Relaxed structures from a DFT study of these cases:
- Hf on In's site with added H near the interface of amorphous HfO2 on amorphous In3GaZn2O8
- Hf on In's site near the interface of amorphous HfO2 on amorphous In3GaZn2O8

They can include metastable forms and reference structures, such as a clean host or a free molecule. Learned potentials proposed many of the starting structures, and made any amorphous part.

A periodic cell (Ga10Hf41In29O160Zn20, charge +1), relaxed in HSE06:
260
Lattice="11 0 0 0 11 0 0 0 26.6804" pbc="T T T"
O 4.346 5.798 0.332
In 1.722 9.249 0.268
O 5.046 0.051 0.541
O 3.484 8.301 0.724
Ga 0.833 4.087 0.761
O 10.513 5.407 0.929
In 9.649 1.834 0.959
Zn 5.062 1.907 1.114
O 0.418 7.793 1.123
O 7.039 5.33 1.431
Zn 6.909 7.415 1.425
O 7.432 9.683 1.47
O 8.863 7.372 1.572
In 9.611 9.414 1.796
In 1.908 0.95 1.917
O 0.606 2.596 1.921
O 0.696 10.225 1.9
O 1.945 5.08 1.97
In 4.853 9.535 1.959
In 3.663 6.547 2.112
Zn 7.214 0.442 2.263
O 3.558 2.165 2.438
Zn 5.934 4.153 2.429
In 8.9 5.29 2.359
Ga 0.735 6.47 2.409
O 9.233 0.426 2.487
O 6.446 2.308 2.513
O 9.176 3.229 2.778
O 5.384 7.646 2.765
O 3.108 10.421 2.927
Zn 3.022 3.836 3.258
O 2.117 7.371 3.279
O 4.608 5.053 3.447
O 5.765 10.735 3.538
O 10.492 5.995 3.666
In 1.52 9.266 3.69
Zn 4.199 0.861 3.845
O 10.249 9.115 3.897
Zn 7.764 2.458 3.965
In 10.998 3.355 4.002
O 0.635 1.291 4.335
O 7.896 5.646 4.256
In 9.923 0.127 4.529
O 1.845 3.993 4.748
In 5.77 6.591 4.658
In 9.228 7.407 4.675
O 8 0.705 4.947
O 7.273 8.115 4.88
In 6.615 9.958 5.293
O 3.45 1.307 5.514
O 9.802 3.695 5.646
O 7.062 3.121 5.685
O 3.821 6.908 5.663
O 1.827 9.309 5.748
Ga 8.097 4.671 5.863
In 2.583 5.272 6.187
In 1.514 1.088 6.255
O 4.732 9.709 6.327
O 6.317 5.542 6.367
Ga 3.339 8.472 6.49
O 9.892 7.894 6.576
O 10.635 10.993 6.551
Zn 5.495 3.623 6.831
Ga 4.249 0.405 6.913
In 7.608 1.442 6.944
Zn 0.308 9.144 6.993
O 7.411 10.377 7.178
O 5.547 1.597 7.387
O 3.819 4.26 7.459
O 8.807 5.275 7.494
O 1 5.491 7.464
In 10.573 3.939 7.66
O 2.73 0.257 7.926
O 0.835 2.207 7.933
Ga 9.159 7 7.957
O 9.066 2.315 8.065
Zn 6.315 6.071 8.189
O 2.818 8.084 8.223
In 10.288 0.581 8.556
O 6.29 4.138 8.841
O 7.534 7.519 8.755
Zn 1.48 6.687 8.936
O 0.464 9.702 8.919
In 6.992 9.614 9.023
O 10.444 7.046 9.325
Zn 5.42 1.328 9.387
Zn 2.122 1.861 9.366
In 4.268 4.415 9.499
In 2.64 9.745 9.514
O 5.063 10.397 9.556
O 7.276 1.333 9.723
In 8.003 3.388 9.74
O 8.967 10.072 9.665
O 10.023 4.228 9.802
O 3.962 2.416 9.895
O 5.158 6.509 9.87
O 2.644 5.559 10.2
Ga 10.32 8.835 10.191
O 10.382 1.15 10.522
O 2.333 0.365 10.764
Ga 9.778 5.88 10.785
O 1.701 7.892 10.755
In 6.965 7.054 10.999
In 8.45 0.593 11.239
O 1.614 2.875 11.176
O 7.972 5.267 11.165
Hf 3.666 7.125 11.175
O 6.744 9.096 11.157
O 9.122 7.642 11.297
O 3.783 9.062 11.456
Ga 5.264 10.144 11.53
In 10.581 2.977 11.59
Zn 0.732 0.329 11.807
O 8.501 2.707 11.777
In 3.576 1.871 11.929
O 10.813 9.572 11.947
O 4.022 4.036 12.112
In 1.997 4.685 12.083
O 5.478 0.889 12.222
O 10.872 5.226 12.158
O 5.322 6.748 12.528
In 1.263 8.252 12.776
Zn 7.998 4.196 12.91
O 2.681 6.544 13.022
O 8.117 10.696 13.041
O 10.836 1.439 13.145
In 9.08 8.774 13.056
Ga 4.918 5.082 13.294
O 2.646 0.992 13.573
O 5.232 9.861 13.667
O 6.354 4.111 13.817
O 10.658 7.463 13.831
O 1.198 3.892 13.932
O 7.705 7.669 14.044
Zn 5.856 8.044 13.986
Hf 6.363 0.427 14.246
Zn 3.387 10.348 14.335
O 9.177 4.542 14.408
Hf 10.933 5.535 14.356
O 2.275 8.72 14.545
Zn 9.782 0.692 14.695
Hf 1.185 1.983 14.686
O 4.287 5.307 15.026
O 5.203 1.922 15.112
O 8.071 0.444 15.408
Hf 3.132 7.02 15.374
O 0.497 10.91 15.38
Zn 8.26 6.719 15.579
O 10.438 2.408 15.651
O 1.461 5.92 15.748
O 4.899 7.983 15.682
Hf 5.803 3.902 15.799
O 2.45 2.343 16.232
O 9.986 5.937 16.225
O 5.851 10.765 16.19
O 3.116 10.681 16.286
O 7.469 2.81 16.393
Hf 9.255 3.838 16.438
O 6.924 5.462 16.397
Hf 1.358 9.739 16.726
Hf 4.327 1.193 16.86
O 7.65 7.955 17.059
O 2.443 7.83 17.201
Hf 5.819 8.942 17.219
Hf 7.788 0.928 17.337
O 4.62 3.397 17.348
O 10.788 8.284 17.388
O 0.152 4.122 17.57
Hf 0.63 6.395 17.603
O 9.479 10.705 17.684
Hf 2.04 3.321 17.904
O 9.252 2.108 18.233
O 8.651 4.678 18.202
O 5.943 1.282 18.328
Hf 7.092 6.028 18.36
O 5.321 7.41 18.45
Hf 9.048 8.824 18.36
O 4.505 9.916 18.538
O 7.225 10.041 18.528
O 1.286 10.692 18.488
O 3.363 1.881 18.685
O 2.18 5.205 18.679
O 0.903 2.164 19.125
Hf 10.489 0.596 19.244
O 5.987 4.806 19.314
Hf 10.07 3.71 19.431
Hf 5.241 3.002 19.462
O 10.707 5.912 19.487
O 8.355 7.207 19.504
Hf 3.676 8.181 19.474
O 1.567 7.769 19.781
O 10.033 9.509 20.006
Hf 5.902 10.726 20.043
Hf 2.5 0.71 20.123
O 6.833 2.446 20.515
Hf 1.553 5.815 20.623
O 4.521 1.058 20.741
O 9.835 1.982 20.7
O 8.719 4.528 20.716
O 3.661 6.547 20.656
O 2.731 9.764 20.784
O 5.069 9.042 20.923
O 0.635 0.222 21.012
O 0.492 4.029 21.029
Hf 9.32 6.363 21.143
O 4.315 3.704 21.165
Hf 0.722 9.104 21.208
O 7.325 10.643 21.39
O 2.304 1.96 21.737
O 0.127 7.008 21.871
Hf 7.505 3.502 21.995
Hf 0.317 2.184 22.09
O 8.063 7.623 22.104
Hf 4.407 5.508 22.254
O 6.427 5.222 22.396
O 2.268 5.658 22.529
Hf 3.906 9.172 22.638
Hf 4.165 2.173 22.674
Hf 8.227 9.535 22.673
O 1.975 8.585 22.842
O 10.241 9.418 22.805
O 4.219 0.067 23.139
O 8.879 5.374 23.07
O 6.209 2.378 23.262
O 8.912 2.633 23.277
O 4.8 7.395 23.279
O 0.603 0.705 23.724
O 4.045 4.066 23.652
O 0.436 3.279 23.825
Hf 7.287 6.595 23.805
Hf 1.362 6.878 23.825
O 7.301 8.654 24.27
O 8.63 10.925 24.255
O 3.221 1.851 24.581
Hf 9.724 4.24 24.561
Hf 7.551 1.716 24.675
Hf 10.529 10.268 24.695
O 10.952 5.929 24.917
O 3.764 9.229 24.859
O 6.151 0.211 24.952
O 5.774 5.828 25.006
O 2.825 6.324 25.045
O 0.601 8.524 25.247
Hf 4.142 0.146 25.283
Hf 1.176 1.927 25.262
O 8.042 3.522 25.481
O 8.442 6.246 25.48
Hf 3.851 4.358 25.619
Hf 4.506 7.411 25.596
Hf 7.316 9.907 26.075
O 10.86 0.594 26.197
O 10.599 3.142 26.214
O 9.315 9.167 26.221
O 2.167 3.529 26.293
Zn 6.771 4.704 26.309
O 5.272 3.219 26.422
Hf 10.044 7.129 26.369
O 2.384 0.304 26.51
O 7.964 0.98 26.636
O 6.055 8.326 26.558

A periodic cell (Ga10Hf41In29O160Zn20, net moment 1 μB), relaxed in HSE06:
260
Lattice="11 0 0 0 11 0 0 0 26.6804" pbc="T T T"
O 4.339 5.787 0.322
In 1.722 9.245 0.271
O 5.047 0.038 0.523
O 3.488 8.294 0.709
Ga 0.823 4.084 0.755
O 10.494 5.393 0.904
In 9.637 1.833 0.958
Zn 5.063 1.897 1.112
O 0.428 7.768 1.102
O 7.03 5.324 1.422
Zn 6.905 7.409 1.42
O 8.861 7.368 1.545
O 7.424 9.682 1.46
In 9.607 9.406 1.798
In 1.89 0.944 1.939
O 0.592 2.589 1.899
O 0.692 10.208 1.889
O 1.939 5.074 1.961
In 4.847 9.534 1.962
In 3.665 6.537 2.109
Zn 7.216 0.426 2.299
O 3.553 2.159 2.429
Zn 5.943 4.148 2.449
In 8.895 5.286 2.353
Ga 0.739 6.467 2.409
O 9.231 0.417 2.477
O 6.444 2.299 2.504
O 5.385 7.641 2.75
O 9.168 3.224 2.763
O 3.105 10.416 2.925
Zn 3.02 3.828 3.263
O 2.122 7.371 3.27
O 4.602 5.049 3.444
O 5.76 10.724 3.54
O 10.49 5.982 3.655
In 1.521 9.262 3.71
Zn 4.201 0.863 3.841
O 10.251 9.101 3.89
Zn 7.765 2.46 3.963
In 10.989 3.36 4.001
O 7.888 5.638 4.248
O 0.645 1.291 4.313
In 9.929 0.12 4.527
In 5.767 6.592 4.66
In 9.229 7.402 4.686
O 1.841 3.987 4.75
O 7.999 0.704 4.938
O 7.27 8.108 4.884
In 6.62 9.953 5.304
O 3.457 1.316 5.51
O 7.055 3.123 5.679
O 9.795 3.702 5.651
O 3.827 6.908 5.67
O 1.838 9.295 5.768
Ga 8.092 4.675 5.865
In 1.515 1.117 6.248
In 2.577 5.275 6.184
O 4.74 9.71 6.349
O 6.316 5.539 6.372
Ga 3.351 8.466 6.51
O 10.647 0.005 6.551
O 9.895 7.901 6.587
Zn 5.487 3.625 6.823
Ga 4.251 0.411 6.909
In 7.613 1.448 6.933
Zn 0.311 9.154 6.997
O 7.427 10.383 7.188
O 5.55 1.603 7.394
O 3.811 4.255 7.459
O 8.802 5.28 7.505
O 1 5.501 7.472
In 10.572 3.948 7.662
O 2.736 0.277 7.933
O 0.836 2.22 7.941
Ga 9.163 7.004 7.965
O 9.061 2.324 8.076
Zn 6.322 6.075 8.191
O 2.844 8.08 8.254
In 10.289 0.587 8.555
O 7.536 7.524 8.771
O 6.287 4.15 8.853
Zn 1.485 6.695 8.94
O 0.473 9.707 8.932
In 6.995 9.623 9.029
O 10.449 7.05 9.337
Zn 5.418 1.335 9.383
Zn 2.132 1.866 9.362
In 4.264 4.424 9.491
In 2.651 9.759 9.514
O 5.059 10.402 9.575
O 7.269 1.337 9.743
In 8 3.391 9.742
O 8.971 10.074 9.68
O 10.025 4.235 9.814
O 3.966 2.426 9.908
O 5.155 6.526 9.877
O 2.646 5.562 10.216
Ga 10.328 8.839 10.198
O 10.385 1.153 10.526
O 2.341 0.373 10.773
Ga 9.781 5.886 10.794
O 1.701 7.893 10.773
In 6.968 7.06 10.994
In 8.453 0.595 11.244
O 1.616 2.88 11.19
O 7.974 5.273 11.179
Hf 3.666 7.138 11.18
O 6.748 9.103 11.175
O 9.127 7.647 11.308
O 3.781 9.072 11.49
Ga 5.266 10.152 11.533
In 10.581 2.982 11.582
Zn 0.734 0.333 11.804
O 8.504 2.709 11.788
In 3.576 1.874 11.936
O 10.816 9.578 11.961
O 4.015 4.03 12.144
In 1.998 4.692 12.093
O 5.478 0.892 12.243
O 10.876 5.236 12.173
O 5.322 6.75 12.536
In 1.266 8.262 12.789
Zn 8.001 4.201 12.913
O 2.685 6.554 13.044
O 10.841 1.445 13.148
In 9.081 8.779 13.06
O 8.123 10.706 13.055
Ga 4.92 5.087 13.302
O 2.649 0.994 13.586
O 5.237 9.863 13.685
O 6.358 4.119 13.827
O 10.661 7.47 13.847
O 1.202 3.9 13.949
Zn 5.859 8.045 13.983
O 7.708 7.676 14.055
Hf 6.365 0.43 14.246
Zn 3.391 10.35 14.336
O 9.176 4.553 14.417
Hf 10.936 5.542 14.363
O 2.268 8.729 14.571
Zn 9.779 0.694 14.685
Hf 1.184 1.988 14.684
O 4.29 5.309 15.038
O 5.205 1.926 15.119
O 8.072 0.451 15.415
Hf 3.136 7.019 15.377
O 0.493 10.913 15.384
Zn 8.264 6.715 15.579
O 10.435 2.408 15.652
O 4.901 7.984 15.683
Hf 5.803 3.903 15.803
O 1.464 5.928 15.759
O 2.449 2.342 16.235
O 9.989 5.94 16.235
O 5.856 10.77 16.198
O 3.119 10.684 16.288
O 7.469 2.815 16.4
Hf 9.257 3.838 16.438
O 6.923 5.466 16.399
Hf 1.362 9.739 16.717
Hf 4.329 1.194 16.862
O 7.652 7.955 17.059
O 2.46 7.83 17.218
Hf 5.822 8.943 17.216
Hf 7.787 0.929 17.338
O 4.615 3.4 17.352
O 10.793 8.286 17.387
O 0.155 4.12 17.571
Hf 0.634 6.398 17.612
O 9.477 10.704 17.683
Hf 2.044 3.32 17.905
O 9.254 2.107 18.233
O 8.651 4.676 18.201
O 5.942 1.283 18.331
Hf 7.094 6.029 18.36
O 5.323 7.41 18.448
Hf 9.05 8.823 18.356
O 4.505 9.915 18.533
O 7.226 10.04 18.529
O 1.288 10.69 18.483
O 3.364 1.878 18.685
O 2.182 5.205 18.681
O 0.905 2.16 19.122
Hf 10.492 0.594 19.24
O 5.985 4.809 19.312
Hf 10.071 3.706 19.43
Hf 5.242 3.003 19.463
O 10.705 5.906 19.486
O 8.358 7.207 19.501
Hf 3.665 8.177 19.457
O 1.556 7.762 19.771
O 10.031 9.509 20.002
Hf 5.9 10.722 20.042
Hf 2.5 0.707 20.12
O 6.834 2.454 20.513
Hf 1.55 5.811 20.624
O 4.521 1.057 20.737
O 9.837 1.977 20.696
O 8.717 4.524 20.708
O 3.656 6.552 20.651
O 2.73 9.757 20.77
O 5.07 9.041 20.917
O 0.636 0.216 21.008
O 0.492 4.027 21.025
Hf 9.319 6.357 21.143
O 4.306 3.704 21.156
Hf 0.72 9.1 21.204
O 7.326 10.643 21.384
O 2.302 1.956 21.731
O 0.125 7.004 21.866
Hf 7.507 3.507 21.998
Hf 0.315 2.178 22.093
O 8.063 7.618 22.097
Hf 4.403 5.509 22.25
O 6.421 5.222 22.387
O 2.266 5.658 22.524
Hf 3.907 9.167 22.631
Hf 4.163 2.172 22.671
Hf 8.229 9.532 22.665
O 1.975 8.582 22.831
O 10.243 9.412 22.796
O 4.209 0.065 23.128
O 8.87 5.363 23.057
O 6.206 2.377 23.25
O 8.915 2.628 23.269
O 4.803 7.39 23.269
O 4.042 4.065 23.643
O 0.6 0.703 23.717
O 0.436 3.278 23.817
Hf 7.282 6.594 23.803
Hf 1.36 6.88 23.826
O 8.632 10.923 24.236
O 7.3 8.653 24.255
O 3.219 1.851 24.572
Hf 9.721 4.236 24.56
Hf 7.55 1.708 24.666
Hf 10.526 10.263 24.694
O 3.77 9.223 24.846
O 6.147 0.205 24.932
O 10.947 5.926 24.902
O 5.77 5.821 24.997
O 2.823 6.321 25.033
O 0.603 8.522 25.235
Hf 4.136 0.142 25.279
Hf 1.171 1.918 25.264
O 8.028 3.523 25.461
O 8.442 6.238 25.461
Hf 3.846 4.349 25.613
Hf 4.504 7.406 25.596
Hf 7.309 9.908 26.072
O 10.854 0.586 26.188
O 10.589 3.131 26.196
O 9.309 9.163 26.205
O 2.155 3.533 26.277
Zn 6.757 4.69 26.308
O 5.264 3.199 26.4
Hf 10.039 7.125 26.364
O 2.379 0.304 26.498
O 6.065 8.311 26.536
O 7.963 0.976 26.612

A periodic cell (Ga10HHf41In29O160Zn20), relaxed in r2SCAN:
261
Lattice="11 0 0 0 11 0 0 0 26.6804" pbc="T T T"
In 1.728 9.246 0.233
O 4.353 5.752 0.327
O 5.075 0.027 0.487
Ga 0.834 4.092 0.749
O 3.475 8.264 0.712
O 10.506 5.407 0.92
In 9.626 1.833 0.966
Zn 5.109 1.881 1.089
O 0.406 7.801 1.133
O 7.014 5.29 1.431
Zn 6.892 7.363 1.405
O 7.384 9.692 1.484
O 8.837 7.351 1.559
In 9.576 9.408 1.782
O 0.665 10.264 1.825
In 1.921 0.977 1.869
O 0.597 2.608 1.917
In 4.89 9.513 1.925
O 1.944 5.078 1.965
In 3.655 6.522 2.111
Zn 7.213 0.419 2.361
O 3.587 2.176 2.408
In 8.889 5.272 2.356
Ga 0.728 6.465 2.414
O 9.214 0.415 2.506
O 6.447 2.278 2.529
Zn 5.934 4.118 2.475
O 9.154 3.204 2.764
O 5.39 7.616 2.751
O 3.124 10.434 2.823
Zn 3.026 3.814 3.273
O 2.106 7.374 3.295
O 4.604 5.031 3.462
In 1.485 9.3 3.567
O 5.744 10.702 3.565
O 10.492 5.956 3.67
Zn 4.184 0.845 3.831
O 10.229 9.08 3.853
Zn 7.775 2.46 4
In 10.997 3.335 4.006
O 0.611 1.262 4.315
O 7.873 5.621 4.251
In 9.901 0.077 4.566
O 1.842 4.01 4.739
In 5.771 6.585 4.66
In 9.235 7.382 4.69
O 7.281 8.108 4.882
O 7.971 0.692 4.973
In 6.596 9.939 5.339
O 3.466 1.31 5.506
O 9.749 3.649 5.624
O 3.808 6.929 5.608
O 1.845 9.583 5.571
O 7.02 3.113 5.699
Ga 8.068 4.664 5.882
In 1.513 0.914 6.213
In 2.569 5.292 6.204
Ga 3.229 8.52 6.306
O 6.314 5.553 6.39
O 4.706 9.668 6.371
O 9.922 7.878 6.583
O 10.606 10.872 6.567
Ga 4.251 0.399 6.916
Zn 5.468 3.624 6.865
In 7.575 1.435 6.987
Zn 0.439 9.024 7.054
O 7.363 10.361 7.239
O 5.517 1.6 7.424
O 3.823 4.32 7.5
O 8.807 5.261 7.504
O 0.97 5.4 7.48
In 10.568 3.869 7.646
O 2.167 8.106 7.768
O 2.735 0.19 7.921
O 0.836 2.119 7.896
Ga 9.152 6.998 7.963
O 9.071 2.308 8.065
Zn 6.323 6.056 8.223
In 10.272 0.55 8.553
O 6.298 4.103 8.829
O 7.537 7.516 8.784
Zn 1.421 6.629 8.935
O 0.409 9.75 9.002
In 6.927 9.604 9.105
Zn 2.12 1.819 9.33
O 10.434 7.046 9.342
Zn 5.425 1.365 9.439
H 3.906 8.373 9.539
In 2.568 9.665 9.455
In 4.277 4.434 9.569
O 7.285 1.354 9.719
O 8.912 10.053 9.734
O 5.04 10.474 9.694
In 8.019 3.4 9.758
O 10.051 4.224 9.81
O 3.932 2.421 9.872
O 5.213 6.429 9.911
O 2.659 5.659 10.224
Ga 10.304 8.838 10.246
O 10.384 1.169 10.519
O 2.337 0.34 10.733
Ga 9.799 5.884 10.797
O 1.678 7.94 10.755
In 6.989 7.027 11.064
Hf 3.7 7.289 11.115
O 1.641 2.913 11.181
O 8.003 5.241 11.179
O 6.595 9.036 11.212
In 8.454 0.601 11.253
O 9.126 7.646 11.342
In 10.603 2.992 11.602
Ga 5.151 10.147 11.62
Zn 0.743 0.332 11.779
O 8.509 2.701 11.817
In 3.548 1.876 11.918
O 3.639 9.114 12.011
O 10.816 9.599 11.997
O 4.044 4.046 12.078
In 2.019 4.755 12.09
O 10.878 5.241 12.183
O 5.457 0.903 12.274
O 5.311 6.763 12.536
In 1.361 8.354 12.815
Zn 8.04 4.205 12.934
O 8.115 10.689 13.05
O 10.864 1.444 13.14
O 2.627 6.581 13.127
In 9.123 8.782 13.122
Ga 4.939 5.09 13.266
O 2.652 0.979 13.585
O 6.377 4.12 13.805
O 5.335 9.882 13.797
O 1.231 3.915 13.95
O 10.717 7.504 13.873
O 7.718 7.599 14.007
Zn 5.875 8.034 13.984
Hf 6.404 0.469 14.256
Zn 3.432 10.316 14.282
O 9.206 4.587 14.422
Hf 10.98 5.581 14.383
Zn 9.81 0.708 14.67
Hf 1.216 2.008 14.681
O 2.241 8.747 14.706
O 4.296 5.286 15.009
O 5.193 1.945 15.12
O 8.123 0.438 15.408
Hf 3.155 6.994 15.373
O 0.509 10.933 15.384
O 10.455 2.422 15.645
Zn 8.28 6.694 15.566
O 4.916 7.972 15.685
Hf 5.808 3.903 15.785
O 1.493 5.918 15.824
O 2.468 2.364 16.236
O 5.922 10.822 16.245
O 10.006 5.954 16.257
O 3.162 10.7 16.264
O 7.486 2.808 16.368
Hf 9.273 3.845 16.434
O 6.923 5.47 16.392
Hf 1.403 9.741 16.667
Hf 4.348 1.2 16.866
O 7.664 7.973 17.021
Hf 5.832 8.957 17.205
Hf 7.792 0.918 17.328
O 2.537 7.818 17.299
O 4.643 3.433 17.364
O 10.828 8.299 17.37
O 0.157 4.119 17.589
Hf 0.655 6.42 17.655
O 9.492 10.699 17.664
Hf 2.044 3.326 17.912
O 9.262 2.101 18.23
O 8.633 4.659 18.207
O 5.958 1.3 18.345
Hf 9.064 8.818 18.326
Hf 7.083 6.033 18.353
O 5.335 7.418 18.441
O 4.502 9.928 18.527
O 7.243 10.033 18.542
O 1.315 10.686 18.468
O 3.374 1.886 18.684
O 2.197 5.197 18.718
O 0.911 2.152 19.125
Hf 10.505 0.58 19.221
Hf 10.06 3.695 19.428
O 5.988 4.837 19.357
Hf 3.615 8.168 19.369
Hf 5.246 3.017 19.452
O 10.69 5.89 19.497
O 8.359 7.207 19.482
O 1.499 7.737 19.745
O 10.03 9.496 19.991
Hf 5.918 10.724 20.045
Hf 2.514 0.686 20.098
O 6.839 2.467 20.514
Hf 1.538 5.795 20.637
O 4.53 1.062 20.737
O 9.833 1.956 20.694
O 8.726 4.522 20.727
O 3.636 6.599 20.655
O 2.731 9.72 20.738
O 5.101 9.061 20.919
O 0.646 0.198 21.003
O 0.493 4.01 21.035
O 4.28 3.712 21.139
Hf 9.304 6.367 21.136
Hf 0.712 9.088 21.193
O 7.347 10.691 21.397
O 2.302 1.943 21.718
O 0.109 6.994 21.882
Hf 7.503 3.508 21.999
Hf 0.316 2.161 22.075
O 8.037 7.629 22.088
Hf 4.405 5.513 22.215
O 6.418 5.223 22.384
O 2.267 5.65 22.534
Hf 4.156 2.174 22.648
Hf 3.913 9.148 22.59
Hf 8.213 9.542 22.666
O 1.97 8.575 22.826
O 10.229 9.413 22.794
O 4.193 0.05 23.108
O 8.867 5.383 23.078
O 6.196 2.382 23.251
O 8.917 2.625 23.27
O 4.806 7.38 23.277
O 4.046 4.077 23.628
O 0.606 0.689 23.712
O 0.442 3.273 23.809
Hf 7.269 6.604 23.803
Hf 1.354 6.876 23.824
O 8.626 10.934 24.244
O 7.277 8.664 24.268
Hf 9.729 4.227 24.546
O 3.22 1.863 24.551
Hf 7.539 1.718 24.667
Hf 10.511 10.269 24.686
O 6.144 0.203 24.9
O 10.941 5.92 24.915
O 3.754 9.215 24.856
O 5.771 5.809 25.003
O 2.806 6.316 25.053
Hf 4.136 0.141 25.241
Hf 1.17 1.921 25.25
O 0.577 8.513 25.234
O 8.046 3.528 25.476
O 8.416 6.276 25.488
Hf 3.865 4.32 25.602
Hf 4.493 7.389 25.586
Hf 7.277 9.921 26.081
O 10.842 0.601 26.184
O 10.601 3.144 26.204
O 9.285 9.173 26.223
O 2.177 3.509 26.295
Zn 6.76 4.687 26.306
O 5.301 3.154 26.353
Hf 10.03 7.126 26.363
O 2.384 0.314 26.467
O 7.942 0.978 26.622
O 6.041 8.307 26.565
